Relaxed structures from a DFT study of W at the coincidence interface of Mo(110) with N-terminated WC-type TaN(0001)

They can include metastable forms and reference structures, such as a clean host or a free molecule. Learned potentials proposed many of the starting structures, and made any amorphous part.

A periodic cell (Mo88N56Ta42W), relaxed in r2SCAN with the first 43 atoms held:
187
Lattice="0 7.7175 0 -13.6428 0 0 0.6107 1.8029 22.695" pbc="T T T"
Ta -2.503 2.002 19.205
Ta -5.38 2.527 19.199
Ta -0.578 4.255 19.222
Ta -3.467 4.739 19.202
Ta -6.343 5.292 19.223
Ta -1.54 6.986 19.209
Ta -4.421 7.488 19.194
Ta -7.311 8.058 19.226
Ta 0.396 9.234 19.241
Ta -8.296 3.112 19.259
Ta -11.268 3.704 19.316
Ta -9.288 5.874 19.284
Ta -12.262 6.477 19.276
Ta -10.272 8.638 19.3
N -6.949 1.996 20.497
N -7.91 4.771 20.52
N -5.987 6.945 20.514
N -8.869 7.511 20.513
N -9.873 2.564 20.58
N -13.005 3.226 20.629
N -2.207 3.646 20.614
N -5.044 4.138 20.58
N -0.305 5.943 20.621
N -3.147 6.373 20.606
N -12.034 8.201 20.637
N -1.248 8.647 20.626
N -4.09 9.1 20.596
N -10.993 5.407 20.696
Mo -2.553 1.939 22.058
Mo -5.4 2.187 22.071
Mo -0.736 4.326 22.074
Mo -3.5 4.634 22.053
Mo -12.505 6.724 22.143
Mo -1.613 6.983 22.061
Mo -4.436 7.294 22.051
Mo 0.211 9.377 22.099
Mo -10.798 1.793 22.237
Mo -8.129 2.03 22.219
Mo -9.119 4.539 22.16
Mo -6.352 4.677 22.176
Mo -9.86 7.12 22.222
Mo -7.203 7.239 22.205
Mo -11.783 4.179 22.285
Mo -2.373 1.4 1.629
Mo -7.854 1.483 1.622
Mo -5.092 1.483 1.608
Mo -3.272 4.009 1.607
Mo -6.008 4.058 1.604
Mo -1.458 6.505 1.64
Mo -6.918 6.633 1.624
Mo -4.184 6.609 1.599
Mo -11.495 3.926 1.745
Mo -0.557 3.907 1.678
Mo -8.782 4.026 1.654
Mo -12.415 6.468 1.734
Mo -9.679 6.577 1.734
Mo -13.32 1.314 1.756
Mo -10.59 1.392 1.76
Mo -9.653 2.69 3.933
Mo -6.931 2.744 3.874
Mo -4.208 2.749 3.856
Mo -1.493 2.726 3.909
Mo -13.315 5.269 3.941
Mo -10.567 5.259 3.947
Mo -7.834 5.296 3.889
Mo -5.111 5.326 3.861
Mo -2.396 5.305 3.884
Mo -8.743 7.85 3.922
Mo -6.023 7.901 3.863
Mo -3.299 7.883 3.869
Mo -0.582 7.853 3.929
Mo -12.408 2.692 3.965
Mo -11.487 7.829 3.965
Mo -7.832 1.401 6.122
Mo -5.117 1.428 6.073
Mo -2.391 1.455 6.105
Mo -8.747 3.967 6.133
Mo -6.025 3.99 6.068
Mo -3.293 4.024 6.097
Mo -9.661 6.54 6.139
Mo -6.927 6.552 6.093
Mo -4.209 6.585 6.088
Mo -1.488 6.6 6.133
Mo -13.319 1.437 6.167
Mo -10.579 1.4 6.152
Mo -11.492 3.983 6.164
Mo -0.585 4.024 6.157
Mo -12.407 6.567 6.169
Mo -4.198 2.774 8.277
Mo -7.856 5.174 8.327
Mo -5.123 5.278 8.301
Mo -8.756 7.743 8.332
Mo -6.039 7.792 8.348
Mo -3.295 7.97 8.323
W -9.651 2.601 8.354
Mo -6.941 2.618 8.35
Mo -12.367 2.688 8.415
Mo -1.478 2.822 8.397
Mo -10.549 5.192 8.377
Mo -13.284 5.311 8.417
Mo -2.394 5.409 8.372
Mo -11.453 7.793 8.398
Mo -0.56 7.928 8.412
Mo -10.271 1.035 10.639
Mo -13.169 1.424 10.633
Mo -2.436 1.796 10.608
Mo -5.347 2.549 10.631
Mo -8.337 3.248 10.648
Mo -11.235 3.747 10.64
Mo -0.49 4.108 10.621
Mo -3.41 4.567 10.627
Mo -6.356 5.386 10.639
Mo -9.305 6.014 10.642
Mo -12.206 6.449 10.639
Mo -1.46 6.799 10.612
Mo -4.368 7.387 10.633
Mo -7.352 8.182 10.649
N -4.111 1.399 12.009
N -2.133 3.586 12.032
N -5.108 4.206 12.032
N -3.115 6.336 12.018
N -1.158 8.564 12.045
N -7.066 2.072 12.063
N -9.953 2.64 12.069
N -12.854 3.11 12.065
N -8.032 4.848 12.069
N -10.918 5.378 12.067
N -0.184 5.834 12.058
N -6.093 7.005 12.05
N -8.994 7.609 12.069
N -11.886 8.106 12.067
Ta -2.484 1.969 13.442
Ta -5.417 2.556 13.449
Ta -3.461 4.728 13.443
Ta -1.505 6.938 13.45
Ta -4.438 7.498 13.444
Ta -13.198 1.456 13.468
Ta -8.34 3.154 13.477
Ta -11.254 3.693 13.482
Ta -0.529 4.195 13.459
Ta -6.394 5.333 13.459
Ta -9.312 5.913 13.481
Ta -12.225 6.435 13.476
Ta -7.368 8.106 13.468
Ta -10.284 8.665 13.483
N -4.108 1.443 14.881
N -7.037 2.025 14.91
N -9.961 2.588 14.935
N -12.873 3.119 14.919
N -2.156 3.645 14.886
N -5.085 4.208 14.889
N -8.013 4.789 14.922
N -10.932 5.339 14.935
N -0.204 5.865 14.907
N -3.131 6.4 14.881
N -6.061 6.974 14.898
N -8.989 7.549 14.929
N -11.902 8.089 14.928
N -1.18 8.613 14.894
Ta -2.484 2 16.324
Ta -5.408 2.552 16.326
Ta -0.535 4.219 16.345
Ta -3.458 4.752 16.322
Ta -6.384 5.314 16.34
Ta -1.509 6.967 16.332
Ta -4.432 7.509 16.32
Ta 0.439 1.47 16.358
Ta -8.336 3.122 16.368
Ta -11.257 3.682 16.39
Ta -9.311 5.882 16.38
Ta -12.231 6.436 16.375
Ta -7.36 8.076 16.351
Ta -10.285 8.643 16.386
N -4.1 1.439 17.747
N -7.023 2.005 17.767
N -9.961 2.575 17.827
N -12.885 3.144 17.806
N -2.164 3.658 17.761
N -5.073 4.196 17.755
N -8.003 4.769 17.789
N -10.941 5.337 17.838
N -0.217 5.89 17.787
N -3.131 6.404 17.75
N -6.044 6.956 17.756
N -8.984 7.528 17.803
N -11.914 8.102 17.818
N -1.191 8.633 17.771

A periodic cell (Mo88N56Ta42W), relaxed in r2SCAN with the first 43 atoms held:
187
Lattice="0 7.7175 0 -13.6428 0 0 0.6107 1.8029 22.695" pbc="T T T"
Ta -2.503 2.002 19.205
Ta -5.38 2.527 19.199
Ta -0.578 4.255 19.222
Ta -3.467 4.739 19.202
Ta -6.343 5.292 19.223
Ta -1.54 6.986 19.209
Ta -4.421 7.488 19.194
Ta -7.311 8.058 19.226
Ta 0.396 9.234 19.241
Ta -8.296 3.112 19.259
Ta -11.268 3.704 19.316
Ta -9.288 5.874 19.284
Ta -12.262 6.477 19.276
Ta -10.272 8.638 19.3
N -6.949 1.996 20.497
N -7.91 4.771 20.52
N -5.987 6.945 20.514
N -8.869 7.511 20.513
N -9.873 2.564 20.58
N -13.005 3.226 20.629
N -2.207 3.646 20.614
N -5.044 4.138 20.58
N -0.305 5.943 20.621
N -3.147 6.373 20.606
N -12.034 8.201 20.637
N -1.248 8.647 20.626
N -4.09 9.1 20.596
N -10.993 5.407 20.696
Mo -2.553 1.939 22.058
Mo -5.4 2.187 22.071
Mo -0.736 4.326 22.074
Mo -3.5 4.634 22.053
Mo -12.505 6.724 22.143
Mo -1.613 6.983 22.061
Mo -4.436 7.294 22.051
Mo 0.211 9.377 22.099
Mo -10.798 1.793 22.237
Mo -8.129 2.03 22.219
Mo -9.119 4.539 22.16
Mo -6.352 4.677 22.176
Mo -9.86 7.12 22.222
Mo -7.203 7.239 22.205
Mo -11.783 4.179 22.285
Mo -2.374 1.401 1.629
Mo -7.854 1.484 1.622
Mo -5.092 1.483 1.608
Mo -3.272 4.009 1.608
Mo -6.008 4.059 1.604
Mo -1.458 6.506 1.64
Mo -6.918 6.633 1.624
Mo -4.185 6.61 1.599
Mo -11.495 3.927 1.745
Mo -0.557 3.908 1.678
Mo -8.782 4.027 1.654
Mo -12.416 6.469 1.734
Mo -9.679 6.578 1.734
Mo -13.32 1.314 1.756
Mo -10.59 1.393 1.76
Mo -9.654 2.692 3.934
Mo -6.932 2.746 3.874
Mo -1.493 2.727 3.909
Mo -4.208 2.751 3.856
Mo -13.316 5.271 3.94
Mo -10.568 5.26 3.946
Mo -7.835 5.296 3.89
Mo -5.112 5.327 3.862
Mo -2.397 5.306 3.884
Mo -8.743 7.851 3.921
Mo -6.023 7.901 3.862
Mo -3.3 7.884 3.87
Mo -0.583 7.854 3.929
Mo -12.408 2.693 3.966
Mo -11.487 7.832 3.967
Mo -7.833 1.401 6.12
Mo -5.117 1.431 6.073
Mo -2.391 1.456 6.106
Mo -8.746 3.971 6.132
Mo -6.026 3.991 6.069
Mo -3.294 4.026 6.098
Mo -9.663 6.542 6.137
Mo -6.929 6.556 6.096
Mo -4.209 6.586 6.089
Mo -1.49 6.602 6.133
Mo -13.318 1.44 6.169
Mo -10.578 1.403 6.155
Mo -11.493 3.986 6.162
Mo -0.585 4.025 6.157
Mo -12.409 6.569 6.167
Mo -9.656 2.61 8.349
Mo -4.2 2.776 8.277
Mo -7.854 5.18 8.328
Mo -5.123 5.279 8.301
W -8.757 7.747 8.336
Mo -6.038 7.797 8.346
Mo -3.295 7.972 8.324
Mo -6.946 2.619 8.353
Mo -12.365 2.691 8.415
Mo -1.478 2.823 8.399
Mo -10.551 5.196 8.375
Mo -13.285 5.311 8.417
Mo -2.394 5.411 8.373
Mo -11.456 7.793 8.399
Mo -0.561 7.93 8.411
Mo -10.264 1.03 10.64
Mo -13.168 1.425 10.632
Mo -2.436 1.794 10.608
Mo -5.345 2.547 10.63
Mo -8.337 3.246 10.646
Mo -11.238 3.747 10.641
Mo -0.49 4.108 10.621
Mo -3.41 4.566 10.627
Mo -6.354 5.382 10.642
Mo -9.308 6.014 10.64
Mo -12.207 6.451 10.64
Mo -1.459 6.8 10.612
Mo -4.369 7.383 10.634
Mo -7.351 8.181 10.651
N -4.111 1.398 12.01
N -2.132 3.587 12.033
N -5.108 4.205 12.033
N -3.114 6.335 12.018
N -1.157 8.564 12.046
N -7.066 2.071 12.064
N -9.955 2.639 12.069
N -12.854 3.11 12.065
N -8.032 4.846 12.068
N -10.918 5.378 12.068
N -0.183 5.834 12.059
N -6.091 7.002 12.052
N -8.992 7.608 12.07
N -11.883 8.106 12.067
Ta -2.483 1.968 13.442
Ta -5.416 2.555 13.449
Ta -3.46 4.727 13.444
Ta -4.437 7.497 13.444
Ta -13.198 1.456 13.468
Ta -8.34 3.154 13.476
Ta -11.253 3.693 13.482
Ta -0.528 4.195 13.46
Ta -6.394 5.332 13.46
Ta -9.312 5.912 13.481
Ta -12.225 6.434 13.476
Ta -1.504 6.937 13.45
Ta -7.368 8.105 13.47
Ta -10.283 8.664 13.483
N -4.108 1.443 14.881
N -7.037 2.024 14.91
N -9.96 2.588 14.935
N -12.872 3.119 14.919
N -2.155 3.645 14.886
N -5.085 4.207 14.889
N -8.013 4.788 14.922
N -10.931 5.339 14.935
N -0.203 5.865 14.907
N -3.131 6.4 14.882
N -6.06 6.974 14.899
N -8.988 7.548 14.93
N -11.902 8.088 14.928
N -1.179 8.613 14.894
Ta -2.483 1.999 16.324
Ta -5.408 2.551 16.327
Ta -0.534 4.219 16.345
Ta -3.458 4.752 16.322
Ta -6.384 5.313 16.341
Ta -1.509 6.967 16.332
Ta -4.432 7.508 16.32
Ta 0.439 1.47 16.359
Ta -8.336 3.122 16.368
Ta -11.257 3.682 16.39
Ta -9.311 5.882 16.38
Ta -12.23 6.435 16.376
Ta -7.36 8.076 16.351
Ta -10.285 8.642 16.386
N -4.1 1.439 17.748
N -7.023 2.005 17.768
N -9.961 2.575 17.827
N -12.885 3.143 17.806
N -2.163 3.658 17.761
N -5.073 4.196 17.755
N -8.003 4.769 17.789
N -10.941 5.337 17.838
N -0.217 5.89 17.787
N -3.131 6.403 17.75
N -6.044 6.955 17.757
N -8.984 7.527 17.803
N -11.914 8.102 17.818
N -1.191 8.633 17.771

A periodic cell (Mo88N56Ta42W), relaxed in r2SCAN with the first 43 atoms held:
187
Lattice="0 7.7175 0 -13.6428 0 0 0.6107 1.8029 22.695" pbc="T T T"
Ta -2.503 2.002 19.205
Ta -5.38 2.527 19.199
Ta -0.578 4.255 19.222
Ta -3.467 4.739 19.202
Ta -6.343 5.292 19.223
Ta -1.54 6.986 19.209
Ta -4.421 7.488 19.194
Ta -7.311 8.058 19.226
Ta 0.396 9.234 19.241
Ta -8.296 3.112 19.259
Ta -11.268 3.704 19.316
Ta -9.288 5.874 19.284
Ta -12.262 6.477 19.276
Ta -10.272 8.638 19.3
N -6.949 1.996 20.497
N -7.91 4.771 20.52
N -5.987 6.945 20.514
N -8.869 7.511 20.513
N -9.873 2.564 20.58
N -13.005 3.226 20.629
N -2.207 3.646 20.614
N -5.044 4.138 20.58
N -0.305 5.943 20.621
N -3.147 6.373 20.606
N -12.034 8.201 20.637
N -1.248 8.647 20.626
N -4.09 9.1 20.596
N -10.993 5.407 20.696
Mo -2.553 1.939 22.058
Mo -5.4 2.187 22.071
Mo -0.736 4.326 22.074
Mo -3.5 4.634 22.053
Mo -12.505 6.724 22.143
Mo -1.613 6.983 22.061
Mo -4.436 7.294 22.051
Mo 0.211 9.377 22.099
Mo -10.798 1.793 22.237
Mo -8.129 2.03 22.219
Mo -9.119 4.539 22.16
Mo -6.352 4.677 22.176
Mo -9.86 7.12 22.222
Mo -7.203 7.239 22.205
Mo -11.783 4.179 22.285
Mo -2.373 1.4 1.629
Mo -7.854 1.483 1.622
Mo -5.092 1.483 1.608
Mo -3.272 4.009 1.607
Mo -6.008 4.058 1.604
Mo -1.458 6.506 1.64
Mo -6.918 6.633 1.624
Mo -4.184 6.609 1.6
Mo -11.494 3.927 1.745
Mo -0.557 3.907 1.679
Mo -8.783 4.026 1.654
Mo -12.415 6.468 1.734
Mo -9.678 6.578 1.735
Mo -13.32 1.313 1.756
Mo -10.589 1.392 1.76
Mo -9.652 2.69 3.935
Mo -6.931 2.746 3.873
Mo -4.207 2.75 3.856
Mo -1.493 2.727 3.908
Mo -13.315 5.27 3.94
Mo -10.567 5.26 3.947
Mo -7.835 5.296 3.889
Mo -5.111 5.326 3.861
Mo -2.397 5.305 3.885
Mo -8.743 7.851 3.922
Mo -6.022 7.9 3.861
Mo -3.299 7.883 3.869
Mo -0.582 7.853 3.929
Mo -12.408 2.693 3.965
Mo -11.486 7.831 3.967
Mo -7.83 1.4 6.123
Mo -5.117 1.429 6.073
Mo -2.388 1.454 6.104
Mo -8.746 3.971 6.134
Mo -6.026 3.99 6.068
Mo -3.293 4.023 6.097
Mo -9.662 6.542 6.138
Mo -6.927 6.552 6.093
Mo -4.209 6.586 6.09
Mo -1.487 6.6 6.133
Mo -13.316 1.438 6.168
Mo -10.578 1.403 6.154
Mo -11.492 3.985 6.162
Mo -0.584 4.023 6.156
Mo -12.407 6.568 6.168
Mo -9.656 2.607 8.35
Mo -4.199 2.766 8.276
Mo -7.855 5.186 8.328
Mo -5.12 5.27 8.302
Mo -8.762 7.748 8.33
W -6.037 7.797 8.347
Mo -3.294 7.966 8.322
Mo -6.945 2.627 8.354
Mo -12.365 2.689 8.414
Mo -1.476 2.82 8.397
Mo -10.551 5.192 8.377
Mo -13.283 5.31 8.416
Mo -2.391 5.406 8.371
Mo -11.454 7.792 8.398
Mo -0.557 7.928 8.411
Mo -10.27 1.032 10.64
Mo -13.167 1.425 10.632
Mo -2.435 1.798 10.609
Mo -5.347 2.55 10.63
Mo -8.338 3.245 10.646
Mo -11.239 3.748 10.641
Mo -0.49 4.107 10.62
Mo -3.411 4.57 10.627
Mo -6.356 5.389 10.638
Mo -9.307 6.011 10.642
Mo -12.206 6.45 10.639
Mo -1.46 6.799 10.611
Mo -4.371 7.392 10.632
Mo -7.352 8.18 10.652
N -4.113 1.4 12.009
N -2.133 3.586 12.031
N -5.109 4.206 12.03
N -3.116 6.336 12.017
N -1.158 8.565 12.045
N -7.066 2.072 12.064
N -9.955 2.639 12.069
N -12.855 3.11 12.065
N -8.032 4.846 12.068
N -10.918 5.378 12.067
N -0.184 5.834 12.057
N -6.093 7.006 12.052
N -8.996 7.607 12.07
N -11.885 8.106 12.067
Ta -2.484 1.969 13.442
Ta -5.417 2.556 13.448
Ta -3.461 4.728 13.443
Ta -1.505 6.937 13.449
Ta -4.438 7.498 13.444
Ta -13.199 1.456 13.468
Ta -8.341 3.154 13.476
Ta -11.254 3.693 13.482
Ta -0.529 4.195 13.459
Ta -6.394 5.333 13.459
Ta -9.313 5.912 13.481
Ta -12.226 6.434 13.476
Ta -7.369 8.106 13.47
Ta -10.284 8.664 13.483
N -4.109 1.443 14.881
N -7.037 2.025 14.91
N -9.961 2.588 14.935
N -12.873 3.119 14.919
N -2.156 3.645 14.886
N -5.086 4.207 14.888
N -8.014 4.788 14.922
N -10.932 5.339 14.935
N -0.204 5.865 14.907
N -3.132 6.4 14.881
N -6.061 6.974 14.898
N -8.989 7.548 14.93
N -11.902 8.088 14.928
N -1.18 8.613 14.894
Ta -2.484 2 16.324
Ta -5.409 2.552 16.326
Ta -0.535 4.219 16.345
Ta -3.458 4.752 16.322
Ta -6.385 5.313 16.34
Ta -1.509 6.967 16.332
Ta -4.433 7.508 16.32
Ta 0.439 1.47 16.358
Ta -8.336 3.122 16.368
Ta -11.258 3.682 16.39
Ta -9.311 5.882 16.38
Ta -12.231 6.435 16.375
Ta -7.36 8.076 16.351
Ta -10.285 8.642 16.386
N -4.1 1.439 17.747
N -7.024 2.005 17.767
N -9.961 2.575 17.827
N -12.886 3.144 17.806
N -2.164 3.658 17.76
N -5.073 4.196 17.755
N -8.003 4.769 17.789
N -10.941 5.337 17.838
N -0.218 5.89 17.787
N -3.131 6.403 17.75
N -6.044 6.955 17.756
N -8.984 7.528 17.803
N -11.915 8.102 17.818
N -1.191 8.633 17.771

A periodic cell (Mo88N56Ta42W), relaxed in r2SCAN with the first 43 atoms held:
187
Lattice="0 7.7175 0 -13.6428 0 0 0.6107 1.8029 22.695" pbc="T T T"
Ta -2.503 2.002 19.205
Ta -5.38 2.527 19.199
Ta -0.578 4.255 19.222
Ta -3.467 4.739 19.202
Ta -6.343 5.292 19.223
Ta -1.54 6.986 19.209
Ta -4.421 7.488 19.194
Ta -7.311 8.058 19.226
Ta 0.396 9.234 19.241
Ta -8.296 3.112 19.259
Ta -11.268 3.704 19.316
Ta -9.288 5.874 19.284
Ta -12.262 6.477 19.276
Ta -10.272 8.638 19.3
N -6.949 1.996 20.497
N -7.91 4.771 20.52
N -5.987 6.945 20.514
N -8.869 7.511 20.513
N -9.873 2.564 20.58
N -13.005 3.226 20.629
N -2.207 3.646 20.614
N -5.044 4.138 20.58
N -0.305 5.943 20.621
N -3.147 6.373 20.606
N -12.034 8.201 20.637
N -1.248 8.647 20.626
N -4.09 9.1 20.596
N -10.993 5.407 20.696
Mo -2.553 1.939 22.058
Mo -5.4 2.187 22.071
Mo -0.736 4.326 22.074
Mo -3.5 4.634 22.053
Mo -12.505 6.724 22.143
Mo -1.613 6.983 22.061
Mo -4.436 7.294 22.051
Mo 0.211 9.377 22.099
Mo -10.798 1.793 22.237
Mo -8.129 2.03 22.219
Mo -9.119 4.539 22.16
Mo -6.352 4.677 22.176
Mo -9.86 7.12 22.222
Mo -7.203 7.239 22.205
Mo -11.783 4.179 22.285
Mo -2.373 1.401 1.629
Mo -7.854 1.484 1.622
Mo -5.092 1.483 1.608
Mo -3.272 4.009 1.607
Mo -6.008 4.059 1.604
Mo -1.458 6.506 1.64
Mo -6.918 6.633 1.624
Mo -4.184 6.61 1.599
Mo -11.495 3.927 1.745
Mo -0.557 3.907 1.678
Mo -8.782 4.027 1.654
Mo -12.415 6.469 1.734
Mo -9.679 6.578 1.734
Mo -13.32 1.314 1.756
Mo -10.589 1.393 1.76
Mo -9.653 2.691 3.934
Mo -6.931 2.746 3.874
Mo -1.493 2.727 3.909
Mo -4.207 2.75 3.856
Mo -13.315 5.27 3.94
Mo -10.566 5.26 3.947
Mo -7.835 5.297 3.89
Mo -5.111 5.327 3.861
Mo -2.396 5.306 3.885
Mo -8.743 7.851 3.923
Mo -6.022 7.901 3.862
Mo -3.3 7.884 3.87
Mo -0.582 7.854 3.929
Mo -12.408 2.693 3.966
Mo -11.486 7.832 3.966
Mo -7.831 1.402 6.121
Mo -5.117 1.431 6.073
Mo -2.39 1.456 6.105
Mo -8.746 3.97 6.133
Mo -6.026 3.991 6.069
Mo -3.293 4.025 6.097
Mo -9.66 6.542 6.14
Mo -6.927 6.554 6.094
Mo -4.209 6.587 6.089
Mo -1.489 6.601 6.132
Mo -13.317 1.439 6.167
Mo -10.577 1.402 6.153
Mo -11.492 3.984 6.162
Mo -0.585 4.025 6.156
Mo -12.406 6.568 6.166
Mo -9.656 2.604 8.35
Mo -4.199 2.776 8.276
Mo -7.856 5.179 8.328
Mo -5.124 5.28 8.3
Mo -8.756 7.747 8.333
Mo -6.039 7.798 8.348
Mo -3.295 7.972 8.323
Mo -6.944 2.623 8.354
Mo -12.365 2.688 8.412
Mo -1.477 2.823 8.396
Mo -10.548 5.19 8.377
Mo -13.283 5.311 8.417
Mo -2.395 5.411 8.373
Mo -11.453 7.79 8.399
Mo -0.558 7.928 8.407
Mo -10.263 1.031 10.64
Mo -13.172 1.418 10.63
Mo -2.436 1.796 10.607
Mo -5.344 2.549 10.629
Mo -8.339 3.245 10.643
Mo -11.248 3.748 10.639
Mo -0.491 4.101 10.62
Mo -3.411 4.565 10.626
Mo -6.357 5.385 10.638
Mo -9.311 6.019 10.64
W -12.207 6.452 10.638
Mo -1.455 6.803 10.61
Mo -4.365 7.385 10.632
Mo -7.35 8.182 10.647
N -4.111 1.398 12.008
N -2.131 3.587 12.031
N -5.108 4.206 12.032
N -3.113 6.334 12.017
N -1.158 8.564 12.045
N -7.067 2.072 12.062
N -9.958 2.64 12.067
N -12.855 3.106 12.065
N -8.035 4.847 12.066
N -10.93 5.386 12.065
N -0.168 5.838 12.054
N -6.093 7.004 12.05
N -8.993 7.609 12.07
N -11.889 8.09 12.063
Ta -2.484 1.968 13.441
Ta -5.417 2.556 13.447
Ta -3.46 4.728 13.442
Ta -1.504 6.937 13.45
Ta -4.437 7.497 13.442
Ta -13.199 1.454 13.468
Ta -8.342 3.154 13.474
Ta -11.255 3.691 13.482
Ta -0.528 4.194 13.459
Ta -6.395 5.333 13.458
Ta -9.313 5.912 13.48
Ta -12.225 6.433 13.486
Ta -7.368 8.106 13.467
Ta -10.284 8.664 13.483
N -4.108 1.443 14.88
N -7.037 2.025 14.908
N -9.961 2.587 14.934
N -12.873 3.118 14.919
N -2.155 3.645 14.886
N -5.085 4.207 14.888
N -8.014 4.789 14.921
N -10.931 5.337 14.937
N -0.204 5.864 14.909
N -3.131 6.4 14.88
N -6.061 6.974 14.897
N -8.989 7.548 14.928
N -11.902 8.089 14.93
N -1.18 8.612 14.893
Ta -2.484 1.999 16.324
Ta -5.408 2.552 16.326
Ta -0.535 4.218 16.345
Ta -3.458 4.752 16.321
Ta -6.384 5.313 16.34
Ta -1.51 6.967 16.332
Ta -4.433 7.508 16.32
Ta 0.439 1.469 16.359
Ta -8.336 3.122 16.367
Ta -11.257 3.681 16.39
Ta -9.311 5.882 16.38
Ta -12.23 6.435 16.378
Ta -7.36 8.076 16.35
Ta -10.285 8.642 16.386
N -4.1 1.439 17.747
N -7.023 2.005 17.767
N -9.961 2.575 17.827
N -12.886 3.143 17.806
N -2.164 3.658 17.76
N -5.073 4.196 17.754
N -8.003 4.769 17.789
N -10.941 5.337 17.838
N -0.218 5.89 17.787
N -3.132 6.403 17.75
N -6.044 6.955 17.756
N -8.984 7.527 17.803
N -11.914 8.103 17.819
N -1.191 8.633 17.771
